Relaxed surfaces of GaV2Mn3 (P-3m1)

Miller indices refer to the conventional cell with roughly a = 4.3 Å, c = 5.2 Å. A slab's termination, or an adsorbate's site, needn't be the most stable one. Unless it was free, the lattice is the bulk crystal's, which may come from another functional.

A (11-20) slab (5 Ga, 15 Mn and 10 V atoms, net moment 24.4 μB), relaxed in r2SCAN:
30
Lattice="5.2061 0 0 0 7.3473 0 0 0 23.0439" pbc="T T F"
Ga 0 0 7.339
Mn 2.603 0 7.298
Mn 0.975 2.427 7.278
V 3.558 2.421 7.272
V 1.648 4.926 7.272
Mn 4.231 4.921 7.278
V 1.67 1.219 9.402
Mn 4.248 1.251 9.427
Ga 0 3.674 9.415
Mn 2.603 3.674 9.35
Mn 0.958 6.097 9.427
V 3.536 6.128 9.402
Ga 0 0 11.522
Mn 2.603 0 11.522
Mn 0.926 2.442 11.522
V 3.509 2.456 11.522
V 1.697 4.892 11.522
Mn 4.28 4.905 11.522
V 1.67 1.219 13.642
Mn 4.248 1.251 13.617
Ga 0 3.674 13.629
Mn 0.958 6.097 13.617
V 3.536 6.128 13.642
Mn 2.603 3.674 13.693
Ga 0 0 15.704
Mn 2.603 0 15.746
Mn 0.975 2.427 15.766
V 3.558 2.421 15.772
V 1.648 4.926 15.772
Mn 4.231 4.921 15.766

A (11-20) slab with H added as an adsorbate (10 Ga, 1 H, 30 Mn and 20 V atoms, net moment 49.2 μB), relaxed in r2SCAN with the first 36 atoms held:
61
Lattice="5.2061 7.3473 0 -5.2061 7.3473 0 0 0 23.0439" pbc="T T F"
V -1.648 2.421 6.022
Mn 0.975 2.427 6.028
Mn -0.975 4.921 6.028
V 1.648 4.926 6.022
Mn -2.603 7.347 6.048
Mn 2.603 7.347 6.048
V -1.648 9.768 6.022
Mn 0.975 9.774 6.028
Mn -0.975 12.268 6.028
V 1.648 12.273 6.022
Ga 0 0 6.089
Ga 0 7.347 6.089
Mn -2.603 3.674 8.1
Mn 2.603 3.674 8.1
Ga 0 3.674 8.165
Mn -4.248 6.097 8.177
V -1.67 6.128 8.152
Mn 0.958 6.097 8.177
V 3.536 6.128 8.152
V -3.536 8.567 8.152
Mn -0.958 8.598 8.177
V 1.67 8.567 8.152
Mn 4.248 8.598 8.177
Ga 0 11.021 8.165
Ga 0 0 10.272
Mn 0.926 2.442 10.272
V -1.697 2.456 10.272
Mn -0.926 4.905 10.272
V 1.697 4.892 10.272
Mn -2.603 7.347 10.272
Ga 0 7.347 10.272
Mn 2.603 7.347 10.272
V -1.697 9.803 10.272
Mn 0.926 9.789 10.272
V 1.697 12.239 10.272
Mn -0.926 12.253 10.272
Ga 0 3.674 12.348
Mn -2.601 3.678 12.447
Mn -4.252 6.099 12.36
V -1.673 6.132 12.38
Mn 0.957 6.096 12.374
V 3.53 6.123 12.403
V -3.533 8.563 12.38
Mn -0.954 8.596 12.36
V 1.676 8.572 12.403
Mn 4.249 8.599 12.374
Mn -2.605 11.016 12.447
Ga 0 11.021 12.388
V -1.622 2.436 14.542
Mn 0.988 2.422 14.474
Mn -0.988 4.926 14.474
V 1.622 4.911 14.542
Ga -5.198 7.35 14.451
Mn -2.603 7.347 14.488
Ga -0.008 7.345 14.451
Mn 2.603 7.347 14.522
V -1.652 9.752 14.512
Mn 0.989 9.775 14.532
Mn -0.989 12.267 14.532
V 1.652 12.289 14.512
H 0 3.674 15.457

A (11-20) slab with H added as an adsorbate (10 Ga, 1 H, 30 Mn and 20 V atoms, net moment 48.7 μB), relaxed in r2SCAN with the first 36 atoms held:
61
Lattice="5.2061 7.3473 0 -5.2061 7.3473 0 0 0 23.0439" pbc="T T F"
V -1.648 2.421 6.022
Mn 0.975 2.427 6.028
Mn -0.975 4.921 6.028
V 1.648 4.926 6.022
Mn -2.603 7.347 6.048
Mn 2.603 7.347 6.048
V -1.648 9.768 6.022
Mn 0.975 9.774 6.028
Mn -0.975 12.268 6.028
V 1.648 12.273 6.022
Ga 0 0 6.089
Ga 0 7.347 6.089
Mn -2.603 3.674 8.1
Mn 2.603 3.674 8.1
Ga 0 3.674 8.165
Mn -4.248 6.097 8.177
V -1.67 6.128 8.152
Mn 0.958 6.097 8.177
V 3.536 6.128 8.152
V -3.536 8.567 8.152
Mn -0.958 8.598 8.177
V 1.67 8.567 8.152
Mn 4.248 8.598 8.177
Ga 0 11.021 8.165
Ga 0 0 10.272
Mn 0.926 2.442 10.272
V -1.697 2.456 10.272
Mn -0.926 4.905 10.272
V 1.697 4.892 10.272
Mn -2.603 7.347 10.272
Ga 0 7.347 10.272
Mn 2.603 7.347 10.272
V -1.697 9.803 10.272
Mn 0.926 9.789 10.272
V 1.697 12.239 10.272
Mn -0.926 12.253 10.272
Ga 0.002 3.675 12.393
Mn 2.603 3.677 12.431
Mn -4.235 6.096 12.365
V -1.671 6.131 12.394
Mn 0.956 6.096 12.363
V 3.533 6.129 12.388
V -3.535 8.568 12.383
Mn -0.955 8.597 12.358
V 1.67 8.568 12.389
Mn 4.252 8.605 12.375
Ga -0.004 11.021 12.381
Mn 2.601 11.018 12.442
Ga -0.01 7.348 14.442
Ga 5.178 7.32 14.427
V -1.64 2.427 14.516
Mn 0.99 2.406 14.501
Mn -0.986 4.925 14.527
V 1.643 4.917 14.505
Mn 2.59 7.345 14.491
Mn -2.628 7.356 14.504
V -1.647 9.771 14.509
Mn 0.953 9.785 14.5
Mn -0.982 12.246 14.498
V 1.647 12.28 14.512
H -2.985 8.903 15.55

A (11-20) slab with CO added as an adsorbate (1 C, 10 Ga, 30 Mn, 1 O and 20 V atoms, net moment 48.5 μB), relaxed in r2SCAN with the first 36 atoms held:
62
Lattice="5.2061 7.3473 0 -5.2061 7.3473 0 0 0 23.0439" pbc="T T F"
V -1.648 2.421 6.022
Mn 0.975 2.427 6.028
Mn -0.975 4.921 6.028
V 1.648 4.926 6.022
Mn -2.603 7.347 6.048
Mn 2.603 7.347 6.048
V -1.648 9.768 6.022
Mn 0.975 9.774 6.028
Mn -0.975 12.268 6.028
V 1.648 12.273 6.022
Ga 0 0 6.089
Ga 0 7.347 6.089
Mn -2.603 3.674 8.1
Mn 2.603 3.674 8.1
Ga 0 3.674 8.165
Mn -4.248 6.097 8.177
V -1.67 6.128 8.152
Mn 0.958 6.097 8.177
V 3.536 6.128 8.152
V -3.536 8.567 8.152
Mn -0.958 8.598 8.177
V 1.67 8.567 8.152
Mn 4.248 8.598 8.177
Ga 0 11.021 8.165
Ga 0 0 10.272
Mn 0.926 2.442 10.272
V -1.697 2.456 10.272
Mn -0.926 4.905 10.272
V 1.697 4.892 10.272
Mn -2.603 7.347 10.272
Ga 0 7.347 10.272
Mn 2.603 7.347 10.272
V -1.697 9.803 10.272
Mn 0.926 9.789 10.272
V 1.697 12.239 10.272
Mn -0.926 12.253 10.272
Mn -4.251 6.093 12.333
Mn -0.961 8.608 12.327
Ga 0.002 3.683 12.4
V -1.674 6.131 12.39
Mn 0.959 6.084 12.394
V 3.522 6.114 12.4
V -3.528 8.552 12.361
V 1.675 8.577 12.395
Mn 4.252 8.606 12.38
Ga 0.005 11.026 12.392
Mn -2.588 3.69 12.477
Mn -2.607 11.007 12.455
Ga -0.01 7.409 14.397
Ga -0.011 14.65 14.426
Mn 1.088 2.254 14.518
V -1.598 2.455 14.528
Mn -2.609 7.337 14.483
Mn 2.592 7.353 14.504
V -1.628 9.734 14.497
Mn 1.02 9.794 14.517
Mn -1.046 12.252 14.511
V 1.604 12.301 14.49
V 1.598 4.909 14.588
Mn -1.088 5.054 14.633
C -0.001 3.514 15.488
O 0.275 4.604 16.144

A (11-20) slab (10 Ga, 30 Mn and 20 V atoms, net moment 49.3 μB), relaxed in r2SCAN with the first 36 atoms held:
60
Lattice="5.2061 7.3473 0 -5.2061 7.3473 0 0 0 23.0439" pbc="T T F"
V -1.648 2.421 6.022
Mn 0.975 2.427 6.028
Mn -0.975 4.921 6.028
V 1.648 4.926 6.022
Mn -2.603 7.347 6.048
Mn 2.603 7.347 6.048
V -1.648 9.768 6.022
Mn 0.975 9.774 6.028
Mn -0.975 12.268 6.028
V 1.648 12.273 6.022
Ga 0 0 6.089
Ga 0 7.347 6.089
Mn -2.603 3.674 8.1
Mn 2.603 3.674 8.1
Ga 0 3.674 8.165
Mn -4.248 6.097 8.177
V -1.67 6.128 8.152
Mn 0.958 6.097 8.177
V 3.536 6.128 8.152
V -3.536 8.567 8.152
Mn -0.958 8.598 8.177
V 1.67 8.567 8.152
Mn 4.248 8.598 8.177
Ga 0 11.021 8.165
Ga 0 0 10.272
Mn 0.926 2.442 10.272
V -1.697 2.456 10.272
Mn -0.926 4.905 10.272
V 1.697 4.892 10.272
Mn -2.603 7.347 10.272
Ga 0 7.347 10.272
Mn 2.603 7.347 10.272
V -1.697 9.803 10.272
Mn 0.926 9.789 10.272
V 1.697 12.239 10.272
Mn -0.926 12.253 10.272
Ga -0.002 3.673 12.38
Mn 2.601 3.675 12.444
Mn -4.247 6.096 12.364
V -1.669 6.128 12.39
Mn 0.96 6.095 12.369
V 3.536 6.126 12.392
V -3.538 8.566 12.388
Mn -0.96 8.596 12.365
V 1.668 8.566 12.392
Mn 4.245 8.597 12.368
Ga -0.001 11.02 12.381
Mn 2.602 11.02 12.441
V -1.644 2.422 14.523
Mn 0.979 2.417 14.513
Mn -0.984 4.928 14.519
V 1.643 4.922 14.526
Mn -2.605 7.346 14.496
Ga -0.002 7.349 14.452
Mn 2.601 7.346 14.489
Ga 5.204 7.343 14.451
V -1.649 9.763 14.518
Mn 0.975 9.775 14.516
Mn -0.98 12.263 14.514
V 1.642 12.275 14.515
